Relaxed structures from a DFT study of a free-standing 1.22 nm diameter [111] nanowire of Ir (Fm-3m); 55 atoms per repeat

They can include metastable forms, forms that only their symmetry keeps from distorting, and reference structures, such as a clean host or a free molecule. Many lattices were held, and may come from another functional.

A wire (55 Ir atoms), relaxed in PBEsol:
55
Lattice="6.6725 0 0 0 22.3 0 0 -11.15 19.3124" pbc="T F F"
Ir 4.563 4.079 4.412
Ir 0 5.575 4.424
Ir 2.109 7.071 4.412
Ir 2.236 4.736 5.588
Ir 4.436 6.414 5.588
Ir 4.563 1.781 5.739
Ir 0.035 3.263 5.652
Ir 6.637 7.887 5.652
Ir 2.109 9.369 5.739
Ir 2.236 2.471 6.896
Ir 4.436 8.679 6.896
Ir 0 1.044 7.04
Ir 4.434 4.024 6.97
Ir 0 5.575 7.024
Ir 2.239 7.126 6.97
Ir 0 10.106 7.04
Ir 2.109 0.285 8.329
Ir 4.436 1.633 8.349
Ir 0 3.296 8.34
Ir 2.238 4.801 8.315
Ir 4.435 6.349 8.315
Ir 0 7.854 8.34
Ir 2.236 9.517 8.349
Ir 4.563 10.865 8.329
Ir 6.637 0.951 9.656
Ir 2.239 2.473 9.656
Ir 4.435 4.026 9.656
Ir 0 5.575 9.656
Ir 2.238 7.124 9.656
Ir 4.434 8.677 9.656
Ir 0.035 10.199 9.656
Ir 2.109 0.285 10.983
Ir 4.436 1.633 10.964
Ir 0 3.296 10.972
Ir 2.238 4.801 10.997
Ir 4.435 6.349 10.997
Ir 0 7.854 10.972
Ir 2.236 9.517 10.964
Ir 4.563 10.865 10.983
Ir 0 1.044 12.272
Ir 4.434 4.024 12.342
Ir 0 5.575 12.288
Ir 2.239 7.126 12.342
Ir 0 10.106 12.272
Ir 2.236 2.471 12.417
Ir 4.436 8.679 12.417
Ir 4.563 1.781 13.574
Ir 2.109 9.369 13.574
Ir 0.035 3.263 13.661
Ir 2.236 4.736 13.724
Ir 4.436 6.414 13.724
Ir 6.637 7.887 13.661
Ir 4.563 4.079 14.9
Ir 0 5.575 14.888
Ir 2.109 7.071 14.9

A wire (55 Ir atoms), relaxed in r2SCAN:
55
Lattice="6.6725 0 0 0 22.3 0 0 -11.15 19.3124" pbc="T F F"
Ir 4.558 4.07 4.381
Ir 0 5.575 4.392
Ir 2.114 7.08 4.381
Ir 0.036 3.246 5.623
Ir 2.231 4.727 5.563
Ir 4.442 6.423 5.563
Ir 6.637 7.904 5.623
Ir 4.558 1.759 5.716
Ir 2.114 9.391 5.716
Ir 2.231 2.454 6.875
Ir 4.433 4.007 6.94
Ir 2.24 7.143 6.94
Ir 4.442 8.696 6.875
Ir 0 1.016 7.024
Ir 0 5.575 7.01
Ir 0 10.134 7.024
Ir 2.114 0.254 8.322
Ir 4.442 1.606 8.344
Ir 0 3.283 8.333
Ir 2.24 4.798 8.31
Ir 4.433 6.352 8.31
Ir 0 7.867 8.333
Ir 2.231 9.544 8.344
Ir 4.558 10.896 8.322
Ir 6.637 0.918 9.656
Ir 2.24 2.438 9.656
Ir 4.433 4.021 9.656
Ir 0 5.575 9.656
Ir 2.24 7.129 9.656
Ir 4.433 8.712 9.656
Ir 0.036 10.232 9.656
Ir 2.114 0.254 10.991
Ir 4.442 1.606 10.968
Ir 0 3.283 10.979
Ir 2.24 4.798 11.002
Ir 4.433 6.352 11.002
Ir 0 7.867 10.979
Ir 2.231 9.544 10.968
Ir 4.558 10.896 10.991
Ir 0 1.016 12.288
Ir 0 5.575 12.303
Ir 0 10.133 12.288
Ir 2.231 2.454 12.437
Ir 4.433 4.007 12.373
Ir 2.24 7.143 12.373
Ir 4.442 8.696 12.437
Ir 4.558 1.759 13.597
Ir 2.114 9.391 13.597
Ir 0.036 3.246 13.69
Ir 2.231 4.727 13.749
Ir 4.442 6.423 13.749
Ir 6.637 7.904 13.69
Ir 4.558 4.07 14.931
Ir 0 5.575 14.92
Ir 2.114 7.08 14.931
